Relaxed point defects in Ca7TiN6 (Ibam)

Each is one defect in a periodic cell, named by the atoms that it adds and removes. Nearby atoms may have rearranged, and its site needn't be the most stable one. Unless it was free, the lattice is the bulk crystal's, which may come from another functional.

One interstitial N atom (Ca42N37Ti6, charge -3), loosely relaxed in r2SCAN:
85
Lattice="0 11.4442 0 0 0 -12.7224 -9.4393 5.7221 -6.3612" pbc="T T T"
Ca -8.69 8.815 -17.49
N -7.442 6.828 -16.945
N -8.243 12.698 -16.761
Ca -6.286 11.432 -15.95
Ti -6.256 5.726 -15.902
Ti -9.432 11.397 -15.908
Ca -9.393 5.727 -15.793
N -5.059 7.009 -15.058
N -8.232 10.125 -15.08
N -4.368 12.62 -14.996
N -7.411 4.643 -14.824
Ca -8.738 14.083 -14.428
Ca -5.54 14.592 -14.361
Ca -2.38 2.476 -14.284
Ca -7.098 8.22 -14.298
Ca -3.932 8.968 -14.285
N -0.581 1.847 -12.791
N -3.856 3.932 -12.803
Ca -1.766 5.154 -12.755
Ca -4.546 6.277 -12.78
N -2.449 7.521 -12.759
N -5.732 9.578 -12.782
Ca -7.751 10.96 -12.832
N -7.102 13.295 -12.84
N -8.778 7.488 -12.703
Ca -1.345 10.967 -12.711
Ca -4.967 11.924 -12.685
Ca -8.052 5.197 -12.626
N -3.155 11.417 -11.568
Ca -0.738 8.232 -11.163
Ca -3.902 9 -11.157
Ca -8.676 13.956 -11.172
Ca -5.582 14.691 -11.203
Ca -2.475 2.396 -11.131
Ca -7.075 8.329 -11.13
N -5.114 6.88 -10.554
N -8.308 10.324 -10.604
N -1.212 4.531 -10.532
N -7.523 15.9 -10.376
N -4.756 13.058 -9.961
N -1.567 9.889 -9.874
Ti -3.063 11.347 -9.704
Ca -3.162 5.708 -9.535
Ti -6.327 5.76 -9.537
Ca -6.287 11.453 -9.48
N -1.935 1.303 -8.788
N -4.356 10.1 -8.777
N -7.526 7.039 -8.723
N -1.155 6.735 -8.455
N -8.32 12.516 -8.481
N -5.17 4.718 -8.432
Ca -7.008 14.523 -8.087
Ca -3.998 2.527 -8.021
Ca -0.848 3.218 -7.97
Ca -5.475 8.209 -7.959
Ca -2.323 8.853 -7.963
Ca -8.645 8.937 -7.929
Ca -7.989 6.196 -6.462
N -8.662 15.303 -6.455
Ca -4.869 10.88 -6.423
Ca -1.434 11.978 -6.431
N -2.438 3.924 -6.289
Ca -4.524 5.212 -6.267
Ca -1.76 6.217 -6.263
N -3.858 7.514 -6.289
N -6.968 9.649 -6.327
N -0.711 9.683 -6.284
Ca -7.691 11.948 -6.292
N -5.59 13.172 -6.292
Ca -3.929 2.503 -4.752
Ca -7.057 14.621 -4.834
Ca -0.79 3.155 -4.732
Ca -5.514 8.271 -4.724
Ca -2.366 8.922 -4.726
N -4.336 10.251 -4.158
N -1.971 12.617 -4.166
N -5.088 4.447 -4.045
N -1.221 6.97 -4.037
Ti -0.038 5.698 -3.18
Ti -3.154 11.436 -3.202
Ca -0.027 11.445 -3.214
Ca -3.148 5.704 -3.143
N -1.231 4.423 -2.321
N -1.939 10.247 -2.278
Ca -0.763 8.276 -1.62

One interstitial N atom (Ca42N37Ti6, charge +2, atomic moments summing to 0.6 μB), loosely relaxed in r2SCAN:
85
Lattice="0 11.4442 0 0 0 -12.7224 -9.4393 5.7221 -6.3612" pbc="T T T"
Ca -8.632 8.92 -17.489
N -8.254 12.648 -16.859
N -7.479 6.951 -16.806
Ca -6.275 11.456 -15.988
Ca -9.434 5.725 -15.907
Ti -6.283 5.723 -15.897
Ti -9.414 11.452 -15.89
N -7.48 4.543 -14.964
N -8.178 10.245 -14.958
N -4.355 12.663 -14.984
N -5.111 6.936 -14.921
Ca -7.193 8.158 -14.447
Ca -3.83 8.825 -14.414
Ca -5.494 14.681 -14.373
Ca -8.647 14.026 -14.319
N -5.58 9.613 -12.798
Ca -7.893 11.07 -12.754
N -0.682 1.812 -12.726
N -3.843 3.87 -12.727
Ca -8.028 5.198 -12.71
Ca -1.743 5.207 -12.692
Ca -4.539 6.193 -12.71
N -8.715 7.53 -12.729
N -2.465 7.551 -12.716
Ca -1.381 10.942 -12.711
Ca -4.899 12.243 -12.72
N -7.013 13.273 -12.709
N -5.777 10.139 -11.699
Ca -2.323 2.538 -11.106
Ca -0.725 8.281 -11.148
Ca -8.637 14.028 -11.096
Ca -5.482 14.682 -11.057
Ca -7.22 8.122 -10.966
Ca -3.795 8.789 -10.968
N -7.479 4.549 -10.458
N -5.102 6.913 -10.497
N -8.281 10.199 -10.521
N -1.926 10.225 -10.463
N -4.314 12.677 -10.453
N -1.178 4.516 -10.441
Ca -6.254 11.403 -9.606
Ti -6.281 5.72 -9.513
Ca -3.122 5.684 -9.456
Ti -3.12 11.448 -9.534
Ti -9.423 11.458 -9.548
N -1.938 1.215 -8.603
N -5.1 4.505 -8.592
N -1.15 6.91 -8.555
N -7.481 6.966 -8.625
N -4.29 10.235 -8.592
N -8.211 12.641 -8.635
Ca -0.815 3.209 -7.973
Ca -7.061 14.614 -7.953
Ca -3.938 2.521 -7.94
Ca -5.493 8.285 -7.941
Ca -8.648 8.919 -7.928
Ca -2.315 8.919 -7.935
N -2.44 3.937 -6.362
Ca -8.025 6.253 -6.353
N -3.842 7.52 -6.363
Ca -4.864 10.925 -6.353
Ca -7.662 11.949 -6.385
Ca -1.373 11.969 -6.355
N -8.72 15.374 -6.372
Ca -4.545 5.194 -6.346
Ca -1.788 6.261 -6.327
N -6.965 9.645 -6.346
N -0.679 9.657 -6.349
N -5.583 13.233 -6.322
Ca -0.815 3.184 -4.774
Ca -5.486 8.27 -4.76
Ca -2.33 8.927 -4.762
Ca -7.064 14.622 -4.769
Ca -3.935 2.532 -4.747
N -1.946 1.206 -4.098
N -5.085 4.516 -4.088
N -1.181 6.947 -4.089
N -4.306 10.215 -4.089
Ca -3.13 5.713 -3.173
Ti -3.141 11.447 -3.161
Ca -0.004 11.442 -3.132
N -1.164 4.544 -2.228
N -1.954 10.237 -2.217
Ca -2.333 2.551 -1.607
Ca -0.743 8.277 -1.596

One interstitial N atom (Ca42N37Ti6, charge -2, atomic moments summing to 0.7 μB), relaxed in r2SCAN:
85
Lattice="0 11.4442 0 0 0 -12.7224 -9.4393 5.7221 -6.3612" pbc="T T T"
Ca -8.682 8.836 -17.486
N -7.46 6.849 -16.908
N -8.245 12.678 -16.793
Ca -6.297 11.416 -15.999
Ti -6.267 5.717 -15.906
Ti -9.433 11.399 -15.911
Ca -9.39 5.711 -15.784
N -8.231 10.142 -15.069
N -5.068 6.977 -15.044
N -4.386 12.635 -15.037
N -7.429 4.602 -14.856
Ca -8.696 14.036 -14.392
Ca -5.523 14.615 -14.379
Ca -2.37 2.48 -14.292
Ca -7.097 8.222 -14.317
Ca -3.937 8.932 -14.317
N -0.599 1.827 -12.777
N -3.865 3.949 -12.807
Ca -4.552 6.29 -12.757
N -5.709 9.572 -12.785
Ca -7.757 10.932 -12.811
Ca -4.996 11.908 -12.807
N -7.074 13.27 -12.801
Ca -1.775 5.165 -12.744
N -8.765 7.496 -12.711
N -2.456 7.536 -12.747
Ca -8.055 5.193 -12.645
Ca -1.406 10.966 -12.648
N -3.234 11.58 -11.5
Ca -0.744 8.219 -11.163
Ca -8.671 13.958 -11.151
Ca -5.566 14.681 -11.217
Ca -2.446 2.43 -11.131
Ca -7.083 8.305 -11.135
Ca -3.924 9.014 -11.144
N -8.29 10.302 -10.572
N -1.217 4.523 -10.519
N -5.104 6.917 -10.516
N -7.514 15.916 -10.399
N -4.614 12.998 -10.056
N -1.654 9.94 -9.986
Ti -3.042 11.351 -9.611
Ca -3.154 5.714 -9.529
Ti -6.311 5.751 -9.537
Ca -6.278 11.453 -9.515
N -1.932 1.253 -8.689
N -7.505 6.999 -8.673
N -4.352 10.149 -8.715
N -5.142 4.647 -8.491
N -1.149 6.766 -8.477
N -8.288 12.571 -8.538
Ca -3.98 2.52 -8.022
Ca -0.833 3.199 -7.958
Ca -5.478 8.223 -7.962
Ca -2.313 8.848 -7.979
Ca -7.048 14.57 -8.045
Ca -8.643 8.919 -7.928
Ca -8.016 6.204 -6.421
Ca -4.876 10.885 -6.419
Ca -1.419 11.967 -6.39
N -8.695 15.322 -6.433
N -2.438 3.912 -6.301
Ca -4.532 5.194 -6.302
Ca -1.763 6.211 -6.283
N -3.857 7.499 -6.321
N -6.976 9.653 -6.325
N -0.705 9.66 -6.317
Ca -7.696 11.952 -6.333
N -5.597 13.19 -6.334
Ca -3.932 2.503 -4.765
Ca -2.368 8.902 -4.76
Ca -7.067 14.615 -4.82
Ca -0.788 3.157 -4.728
Ca -5.509 8.256 -4.742
N -4.32 10.234 -4.162
N -5.095 4.453 -4.069
N -1.222 6.956 -4.053
N -1.957 12.623 -4.137
Ti -0.025 5.707 -3.178
Ti -3.155 11.435 -3.198
Ca -0.021 11.449 -3.156
Ca -3.149 5.695 -3.146
N -1.21 4.446 -2.289
N -1.965 10.269 -2.22
Ca -0.783 8.286 -1.612

One interstitial Ca atom (Ca43N36Ti6, charge +2), loosely relaxed in r2SCAN:
85
Lattice="0 11.4442 0 0 0 -12.7224 -9.4393 5.7221 -6.3612" pbc="T T T"
Ca -8.605 8.925 -17.495
Ca -7.099 14.707 -17.422
N -7.479 6.926 -16.852
N -8.195 12.777 -16.623
Ti -6.275 5.738 -15.924
Ca -6.28 11.444 -15.916
Ti -9.419 11.451 -15.897
Ca -9.419 5.712 -15.843
N -4.358 12.777 -15.214
N -8.233 10.141 -15.096
N -5.074 6.925 -14.99
N -7.441 4.537 -14.947
Ca -7.075 8.213 -14.377
Ca -8.591 13.962 -14.358
Ca -5.459 14.703 -14.425
Ca -3.943 8.923 -14.346
Ca -4.725 12.054 -13.054
Ca -1.736 5.231 -12.872
Ca -7.826 10.848 -12.905
N -0.651 1.827 -12.754
N -3.819 3.893 -12.796
Ca -4.516 6.2 -12.76
N -8.715 7.546 -12.762
Ca -8.034 5.207 -12.71
N -2.454 7.533 -12.734
N -5.594 9.767 -12.67
N -6.918 13.071 -12.685
Ca -1.376 10.964 -12.611
Ca -2.278 2.613 -11.185
Ca -3.875 8.831 -11.154
Ca -8.63 13.96 -11.186
Ca -5.436 14.58 -11.165
Ca -7.12 8.187 -11.096
Ca -0.785 8.248 -11.109
Ca -6.04 11.221 -10.84
N -4.133 12.592 -10.764
N -1.09 4.667 -10.678
N -5.105 6.878 -10.52
N -8.166 10.26 -10.452
N -7.486 15.902 -10.475
N -1.891 10.163 -10.367
Ti -6.281 5.669 -9.555
Ca -3.118 5.702 -9.636
Ti -3.122 11.442 -9.6
Ti -9.427 11.441 -9.538
N -4.442 10.25 -8.771
N -1.976 1.217 -8.618
N -5.075 4.482 -8.614
N -7.462 6.896 -8.611
N -1.192 6.851 -8.553
N -8.414 12.591 -8.368
Ca -6.444 11.358 -8.194
Ca -5.456 8.211 -8.032
Ca -8.658 8.867 -7.96
Ca -2.306 8.902 -8.037
Ca -7.124 14.598 -7.96
Ca -3.913 2.537 -7.925
Ca -0.783 3.145 -7.947
N -5.631 13.033 -6.46
N -2.441 3.913 -6.354
Ca -4.512 5.238 -6.4
Ca -8.04 6.205 -6.358
Ca -1.776 6.24 -6.36
N -3.836 7.588 -6.368
N -0.676 9.622 -6.412
N -6.938 9.782 -6.43
Ca -1.333 11.95 -6.397
N -8.735 15.339 -6.331
Ca -4.702 10.808 -6.188
Ca -7.863 12.039 -6.056
Ca -3.96 2.515 -4.766
Ca -2.32 8.878 -4.8
Ca -0.813 3.187 -4.726
Ca -5.471 8.208 -4.726
N -5.112 4.536 -4.18
N -1.934 12.571 -4.213
N -1.151 6.947 -4.123
N -4.325 10.14 -4
Ca -3.132 5.71 -3.268
Ti -3.131 11.454 -3.21
Ca 0 11.425 -3.138
N -1.213 4.438 -2.401
N -2.013 10.386 -2.082
Ca -2.322 2.524 -1.656
Ca -0.842 8.323 -1.59

One interstitial Ti atom (Ca42N36Ti7, charge +4), relaxed in r2SCAN:
85
Lattice="0 11.4442 0 0 0 -12.7224 -9.4393 5.7221 -6.3612" pbc="T T T"
Ca -8.584 8.922 -17.487
Ca -7.081 14.68 -17.447
N -7.484 6.908 -16.836
N -8.2 12.797 -16.595
Ti -6.291 5.714 -15.893
Ti -9.411 11.443 -15.934
Ca -6.291 11.443 -15.71
N -8.236 10.073 -15.211
N -4.346 12.807 -15.21
N -7.47 4.539 -14.91
N -5.116 6.89 -14.906
Ca -7.151 8.146 -14.456
Ca -3.984 8.916 -14.375
Ca -8.607 13.964 -14.376
Ca -5.435 14.733 -14.449
Ca -8.215 10.678 -13.029
Ca -4.362 12.195 -13.03
Ca -1.637 5.27 -12.949
N -2.503 7.517 -12.806
N -0.661 1.836 -12.729
N -3.815 3.688 -12.735
Ca -8.091 5.35 -12.738
Ca -4.496 6.087 -12.737
N -8.766 7.75 -12.733
N -5.661 10.024 -12.613
Ca -1.296 10.957 -12.634
N -6.921 12.854 -12.611
Ti -6.29 11.438 -11.425
Ca -3.906 8.851 -11.285
Ca -8.675 14.03 -11.283
Ca -0.784 8.226 -11.209
Ca -2.224 2.663 -11.145
Ca -7.093 8.301 -11.052
Ca -5.488 14.578 -11.051
N -1.117 4.723 -10.74
N -5.098 6.934 -10.557
N -7.483 15.95 -10.567
N -7.783 10.605 -10.464
N -4.798 12.27 -10.465
N -2.036 10.113 -10.407
Ca -0.01 11.408 -9.654
Ti -6.293 5.717 -9.601
Ca -3.123 5.717 -9.58
Ti -3.21 11.389 -9.543
Ti -9.369 11.492 -9.543
N -2.014 1.334 -8.911
N -5.109 4.467 -8.691
N -7.477 6.965 -8.691
Ca -6.291 11.438 -8.502
N -1.104 6.71 -8.4
N -4.057 10.403 -8.181
N -8.522 12.481 -8.184
Ca -0.88 3.179 -8.032
Ca -2.268 8.828 -8.001
Ca -3.972 2.533 -7.912
Ca -5.406 8.305 -7.919
Ca -8.613 8.901 -7.911
Ca -7.18 14.576 -7.914
Ca -1.51 11.886 -6.593
N -2.484 3.879 -6.365
Ca -4.597 5.173 -6.405
Ca -7.985 6.262 -6.398
N -0.642 9.641 -6.446
N -6.9 9.713 -6.439
N -5.684 13.167 -6.438
Ca -1.846 6.201 -6.271
N -3.851 7.467 -6.306
N -8.732 15.414 -6.297
Ca -4.82 10.928 -6.036
Ca -7.766 11.952 -6.041
Ca -2.36 8.931 -4.85
Ca -3.996 2.514 -4.764
Ca -0.918 3.05 -4.785
Ca -5.5 8.196 -4.727
N -2.025 12.434 -4.378
N -5.096 4.526 -4.115
N -1.109 7.045 -4.044
N -4.385 10.081 -3.872
Ca -3.132 5.743 -3.289
Ti -3.172 11.436 -3.212
Ca -0.023 11.442 -3.219
N -1.126 4.38 -2.548
N -2.043 10.45 -2.036
Ca -2.264 2.535 -1.671
Ca -0.881 8.328 -1.642

N in place of one Ca atom (Ca41N37Ti6, charge +1), loosely relaxed in r2SCAN:
84
Lattice="0 11.4442 0 0 0 -12.7224 -9.4393 5.7221 -6.3612" pbc="T T T"
N -8.565 7.699 -17.711
N -7.598 6.878 -17.209
N -8.248 12.611 -16.81
Ti -6.348 5.749 -16.005
Ca -6.35 11.453 -15.72
N -7.57 16.027 -15.122
N -5.306 6.927 -14.944
N -4.336 12.68 -14.947
N -8.372 10.397 -14.705
Ca -2.495 2.63 -14.386
Ca -4.007 8.931 -14.395
Ca -8.649 13.967 -14.389
Ca -5.552 14.646 -14.422
Ca -7.146 8.379 -14.192
N -3.852 3.97 -12.916
Ca -8.022 5.184 -12.805
N -2.505 7.527 -12.809
N -5.598 9.686 -12.761
Ca -1.239 10.8 -12.812
N -6.962 13.34 -12.811
Ca -4.604 6.282 -12.698
Ca -4.851 11.983 -12.685
Ca -1.798 5.235 -12.591
N -8.744 7.476 -12.63
Ca -7.636 11.032 -12.596
N -0.107 1.408 -12.048
Ca -5.47 14.634 -11.27
Ca -3.935 8.93 -11.183
Ca -0.832 8.208 -11.117
Ca -8.635 13.975 -11.133
Ca -7.144 8.269 -11.027
Ca -2.134 2.531 -10.909
N -1.974 10.321 -10.66
N -8.258 10.268 -10.457
N -7.409 15.907 -10.536
N -5.121 6.951 -10.443
N -4.344 12.763 -10.43
N -1.427 4.584 -10.295
Ca -0.062 11.435 -9.772
Ti -6.361 5.738 -9.555
Ti -3.14 11.478 -9.611
Ti -0.052 5.706 -9.501
Ca -3.206 5.825 -9.331
Ca -6.306 11.35 -9.282
N -1.902 1.23 -8.701
N -7.685 6.934 -8.74
N -4.2 10.228 -8.664
N -1.21 7.03 -8.633
N -8.278 12.58 -8.546
N -5.308 4.74 -8.307
Ca -5.386 8.258 -8.078
Ca -3.953 2.649 -8.016
Ca -0.792 3.227 -7.956
Ca -7.048 14.488 -8.015
Ca -2.317 8.942 -7.895
Ca -8.56 8.888 -7.732
N -6.686 9.796 -6.789
Ca -7.689 5.825 -6.66
Ca -1.379 11.981 -6.459
N -2.447 3.964 -6.382
N -3.835 7.596 -6.359
Ca -4.717 10.996 -6.402
N -5.554 13.243 -6.447
N -8.717 15.208 -6.403
Ca -1.648 6.252 -6.328
Ca -7.657 11.874 -6.315
Ca -4.426 5.303 -6.209
N -0.691 9.659 -6.248
Ca -5.775 8.531 -4.965
Ca -3.938 2.552 -4.846
Ca -0.796 3.178 -4.752
Ca -7.083 14.531 -4.804
Ca -2.446 8.849 -4.719
N -2.062 12.637 -4.237
N -5.112 4.525 -4.042
N -1.239 6.894 -4.017
N -4.445 10.238 -4.041
Ca -0.055 11.397 -3.511
Ti -3.192 11.464 -3.202
Ti -0.007 5.674 -3.107
Ca -3.168 5.741 -2.966
N -1.94 10.281 -2.3
N -1.127 4.436 -2.079
Ca -0.804 8.207 -1.659

N in place of one Ca atom (Ca41N37Ti6, charge -1, atomic moments summing to 1.3 μB), loosely relaxed in r2SCAN:
84
Lattice="0 11.4442 0 0 0 -12.7224 -9.4393 5.7221 -6.3612" pbc="T T T"
Ca -7.159 14.757 -17.46
N -8.317 12.732 -16.784
Ca -6.385 11.362 -16.052
Ti -6.16 5.592 -15.929
N -5.267 7.095 -15.056
N -7.578 15.968 -15.081
N -4.364 12.489 -14.907
N -8.323 10.371 -14.773
Ca -2.462 2.549 -14.37
Ca -8.651 13.943 -14.353
Ca -5.52 14.537 -14.38
Ca -4.012 8.959 -14.343
Ca -7.122 8.394 -14.151
N -0.875 1.568 -12.874
N -3.918 4.013 -12.847
Ca -8.044 5.151 -12.78
N -2.547 7.533 -12.803
Ca -1.546 10.787 -12.849
Ca -4.646 6.3 -12.688
Ca -4.898 11.952 -12.688
N -6.981 13.302 -12.67
N -8.723 7.477 -12.635
N -5.612 9.646 -12.625
Ca -7.695 11.024 -12.649
Ca -1.853 5.197 -12.514
Ca -5.456 14.66 -11.19
Ca -2.151 2.45 -11.09
Ca -0.862 8.245 -11.116
Ca -3.962 8.888 -11.087
Ca -8.648 13.977 -11.078
Ca -7.154 8.257 -10.971
N -8.293 10.245 -10.486
N -1.989 10.251 -10.526
N -4.312 12.705 -10.456
N -7.446 15.943 -10.49
N -5.089 6.933 -10.397
N -1.404 4.531 -10.253
Ca -0.009 11.415 -9.745
Ca -6.295 11.46 -9.579
Ti -6.34 5.732 -9.519
Ti -0.055 5.716 -9.5
Ti -9.421 11.406 -9.472
Ti -3.152 11.451 -9.55
Ca -3.203 5.754 -9.255
N -1.895 1.162 -8.654
N -7.588 6.993 -8.716
N -8.195 12.662 -8.667
N -1.211 6.969 -8.554
N -4.36 10.237 -8.613
N -5.232 4.645 -8.396
Ca -0.822 3.216 -8.057
Ca -3.945 2.654 -7.972
Ca -5.441 8.166 -8.02
Ca -7.093 14.623 -7.995
Ca -2.333 8.926 -7.892
Ca -8.838 8.779 -7.724
Ca -8.2 6.064 -6.594
N -6.865 9.545 -6.549
N -2.477 3.875 -6.428
N -3.821 7.525 -6.395
Ca -4.854 11.013 -6.387
Ca -1.368 11.974 -6.402
N -5.629 13.288 -6.367
N -8.855 15.173 -6.413
Ca -1.806 6.181 -6.299
N -0.696 9.657 -6.27
Ca -7.791 12.201 -6.332
Ca -4.744 5.303 -6.106
N -7.075 10.089 -5.408
N -6.772 6.149 -4.881
Ca -3.908 2.532 -4.801
Ca -0.798 3.181 -4.823
Ca -5.542 8.191 -4.735
Ca -2.378 8.855 -4.728
N -4.318 10.242 -4.226
N -1.995 1.241 -4.134
N -1.225 6.848 -4.043
N -4.812 4.312 -3.676
Ca -0.056 11.433 -3.353
Ti -3.165 11.411 -3.236
Ca -3.086 5.721 -2.821
N -1.958 10.132 -2.409
N -1.096 4.574 -1.983
Ca -0.836 8.195 -1.662

N in place of one Ca atom (Ca41N37Ti6, charge -3), relaxed in r2SCAN:
84
Lattice="0 11.4442 0 0 0 -12.7224 -9.4393 5.7221 -6.3612" pbc="T T T"
Ca -8.674 8.913 -17.472
Ca -7.063 14.585 -17.41
N -7.648 6.815 -16.843
N -8.264 12.675 -16.69
Ti -6.361 5.715 -15.9
Ca -6.324 11.41 -15.881
N -5.15 6.971 -15.014
N -8.241 10.19 -14.943
N -4.368 12.586 -14.924
N -7.451 15.923 -14.886
Ca -2.382 2.493 -14.325
Ca -3.924 8.906 -14.346
Ca -8.706 13.948 -14.295
Ca -7.089 8.255 -14.242
Ca -5.545 14.555 -14.244
N -0.736 2.187 -12.714
N -3.912 3.921 -12.697
Ca -1.774 5.079 -12.737
Ca -8.042 5.163 -12.66
Ca -4.584 6.239 -12.733
N -2.499 7.438 -12.699
N -8.75 7.458 -12.684
N -5.599 9.602 -12.729
Ca -7.718 10.933 -12.7
Ca -4.847 11.877 -12.707
N -7.013 13.216 -12.7
Ca -3.903 8.891 -11.152
Ca -2.366 2.497 -11.076
Ca -0.797 8.316 -11.146
Ca -8.686 13.945 -11.097
Ca -5.486 14.566 -11.054
Ca -7.115 8.239 -11.028
N -8.259 10.268 -10.476
N -4.339 12.526 -10.513
N -1.208 4.525 -10.438
N -5.101 6.96 -10.446
N -7.503 15.907 -10.428
N -1.93 10.044 -10.111
Ca -3.15 5.716 -9.622
Ti -6.266 5.678 -9.531
Ti -0.023 5.699 -9.468
Ti -3.156 11.391 -9.467
Ca -6.326 11.453 -9.485
Ca -0.058 11.349 -9.304
N -7.638 7.178 -8.877
N -4.973 4.375 -8.834
N -8.308 12.694 -8.665
N -1.97 1.23 -8.618
N -1.218 6.814 -8.453
N -4.387 10.291 -8.474
Ca -0.785 3.158 -7.954
Ca -7.107 14.664 -7.988
Ca -3.907 2.563 -7.9
Ca -5.627 8.308 -7.916
Ca -2.409 8.853 -7.934
Ca -8.71 9 -7.89
N -7.003 6.312 -7.806
Ca -5.129 5.398 -6.534
Ca -2.015 6.073 -6.351
N -0.716 9.721 -6.378
N -2.406 3.742 -6.326
N -3.971 7.488 -6.335
N -7.063 9.815 -6.307
Ca -4.985 10.982 -6.298
Ca -1.469 12.009 -6.34
Ca -7.79 12.132 -6.328
N -5.616 13.3 -6.331
N -8.671 15.022 -6.289
Ca -8.787 5.96 -6.209
Ca -3.929 2.656 -4.793
Ca -5.599 8.24 -4.763
Ca -2.365 8.899 -4.759
Ca -0.78 3.156 -4.704
N -1.231 6.86 -4.254
N -5.155 4.59 -4.174
N -2.007 1.218 -4.097
N -4.4 10.211 -4.121
Ca -0.034 11.423 -3.251
Ca -3.214 5.745 -3.244
Ti -0.063 5.736 -3.224
Ti -3.173 11.41 -3.209
N -1.931 10.108 -2.518
N -1.287 4.517 -2.337
Ca -0.808 8.371 -1.474

N in place of one Ca atom (Ca41N37Ti6, charge -5), loosely relaxed in r2SCAN:
84
Lattice="0 11.4442 0 0 0 -12.7224 -9.4393 5.7221 -6.3612" pbc="T T T"
N -8.125 12.619 -16.795
Ti -6.118 5.596 -16.076
N -8.549 7.964 -16.078
Ca -9.354 5.811 -15.923
Ca -6.332 11.479 -15.621
N -7.518 15.891 -15.2
N -5.273 7.014 -15.043
N -4.237 12.444 -14.752
Ca -4.092 8.978 -14.468
Ca -2.424 2.615 -14.351
Ca -8.59 13.876 -14.394
Ca -5.475 14.567 -14.433
Ca -7.248 8.181 -14.21
N -8.925 11.003 -14.211
N -0.738 1.609 -13.119
N -3.983 4.173 -13.003
Ca -1.531 10.909 -13.012
Ca -7.951 5.045 -12.785
Ca -4.671 6.386 -12.774
N -2.554 7.606 -12.835
N -5.619 9.699 -12.751
N -6.879 13.379 -12.731
Ca -1.946 5.252 -12.494
N -8.701 7.338 -12.497
Ca -4.789 12.006 -12.518
Ca -7.567 11.089 -12.432
Ca -5.318 3.288 -11.196
Ca -0.841 8.427 -11.181
Ca -3.943 8.94 -11.116
Ca -8.629 13.986 -11.072
Ca -1.088 2.456 -11
Ca -7.108 8.237 -10.971
N -2.076 10.505 -10.79
N -5.094 6.922 -10.515
N -7.416 15.897 -10.495
N -8.272 10.18 -10.367
N -1.441 4.637 -10.259
N -4.522 12.751 -10.239
Ti -6.307 5.733 -9.573
Ti -3.184 11.525 -9.581
Ti -0.149 5.882 -9.54
Ca -3.229 5.941 -9.26
Ca -6.306 11.383 -9.191
N -1.273 7.343 -9.072
N -7.54 6.978 -8.797
N -4.268 10.161 -8.703
N -8.267 12.705 -8.675
N -1.977 12.545 -8.514
N -5.187 4.692 -8.438
Ca -3.893 2.668 -8.075
Ca -0.719 3.213 -8.123
Ca -2.274 9.032 -7.966
Ca -7.042 14.593 -8.031
Ca -5.426 8.214 -7.892
Ca -8.688 8.888 -7.888
Ca -8.117 6.057 -6.658
N -3.494 7.449 -6.723
N -6.862 9.798 -6.725
Ca -1.497 6.094 -6.5
N -5.619 13.254 -6.501
N -8.84 15.222 -6.49
N -2.45 3.868 -6.442
Ca -1.346 11.921 -6.374
N -0.634 9.609 -6.259
Ca -4.885 10.931 -6.347
Ca -7.748 11.943 -6.328
Ca -4.552 5.407 -6.168
N -6.513 6.094 -5.117
Ca -3.884 2.558 -4.949
Ca -0.775 3.17 -4.879
Ca -2.555 8.665 -4.837
Ca -7.096 14.705 -4.841
Ca -6.624 8.419 -4.683
N -2.056 12.677 -4.199
N -1.229 6.785 -4.144
N -4.556 10.273 -4.08
N -4.75 4.278 -3.716
Ca -0.03 0.023 -3.434
Ti -3.189 11.4 -3.255
Ti -0.003 5.7 -3.112
Ca -3.108 5.685 -2.81
N -1.962 10.101 -2.536
N -1.109 4.66 -1.941
Ca -0.833 8.218 -1.672

N in place of one Ca atom (Ca41N37Ti6, charge +2, atomic moments summing to 0.7 μB), loosely relaxed in r2SCAN:
84
Lattice="0 11.4442 0 0 0 -12.7224 -9.4393 5.7221 -6.3612" pbc="T T T"
N -8.399 7.687 -17.923
Ca -7.099 14.538 -17.496
N -7.549 6.865 -17.275
N -8.265 12.586 -16.84
Ti -6.348 5.751 -16.001
Ca -6.362 11.455 -15.717
N -7.59 16.03 -15.139
N -4.343 12.68 -14.954
N -5.325 6.939 -14.941
N -8.382 10.393 -14.708
Ca -2.5 2.634 -14.399
Ca -4.004 8.933 -14.392
Ca -8.657 13.98 -14.373
Ca -5.556 14.646 -14.42
Ca -7.144 8.389 -14.162
N -3.836 3.953 -12.901
Ca -8.009 5.178 -12.806
N -2.521 7.518 -12.81
N -5.595 9.691 -12.752
Ca -1.237 10.814 -12.803
N -6.964 13.341 -12.807
Ca -4.606 6.27 -12.684
Ca -4.845 11.978 -12.694
Ca -1.786 5.237 -12.574
N -8.745 7.464 -12.625
Ca -7.636 11.038 -12.606
N -0.079 1.45 -12.059
Ca -5.49 14.615 -11.291
Ca -3.946 8.918 -11.18
Ca -0.848 8.201 -11.111
Ca -8.642 13.964 -11.119
Ca -7.153 8.262 -11.023
Ca -2.183 2.525 -10.94
N -2.013 10.331 -10.647
N -8.27 10.267 -10.474
N -7.402 15.886 -10.517
N -5.113 6.941 -10.422
N -4.363 12.759 -10.411
N -1.439 4.547 -10.266
Ca -0.072 11.464 -9.788
Ti -3.171 11.478 -9.587
Ti -6.379 5.743 -9.547
Ti -0.059 5.695 -9.508
Ca -6.319 11.368 -9.36
Ca -3.199 5.81 -9.299
N -7.707 6.95 -8.754
N -1.935 1.222 -8.696
N -1.208 7.035 -8.643
N -4.269 10.216 -8.63
N -8.268 12.583 -8.569
N -5.387 4.808 -8.212
Ca -5.356 8.178 -8.1
Ca -3.963 2.682 -7.995
Ca -0.816 3.233 -7.984
Ca -7.055 14.491 -8.035
Ca -2.318 8.939 -7.878
Ca -8.582 8.863 -7.714
N -6.612 9.814 -6.85
Ca -7.634 5.769 -6.717
Ca -1.363 11.982 -6.464
N -2.447 3.968 -6.39
Ca -4.661 11.048 -6.36
N -5.563 13.246 -6.434
N -8.728 15.2 -6.392
Ca -1.641 6.258 -6.32
N -3.822 7.613 -6.339
Ca -7.647 11.949 -6.344
Ca -4.4 5.321 -6.166
N -0.683 9.658 -6.242
Ca -5.688 8.485 -4.952
Ca -3.945 2.56 -4.831
Ca -0.789 3.165 -4.77
Ca -2.416 8.862 -4.702
N -2.083 12.628 -4.257
N -5.104 4.527 -4.009
N -1.258 6.883 -3.994
N -4.457 10.242 -4.046
Ca -0.066 11.396 -3.53
Ti -3.197 11.463 -3.201
Ti -0.01 5.663 -3.109
Ca -3.168 5.754 -2.92
N -1.942 10.292 -2.289
N -1.103 4.431 -2.046
Ca -0.811 8.208 -1.651
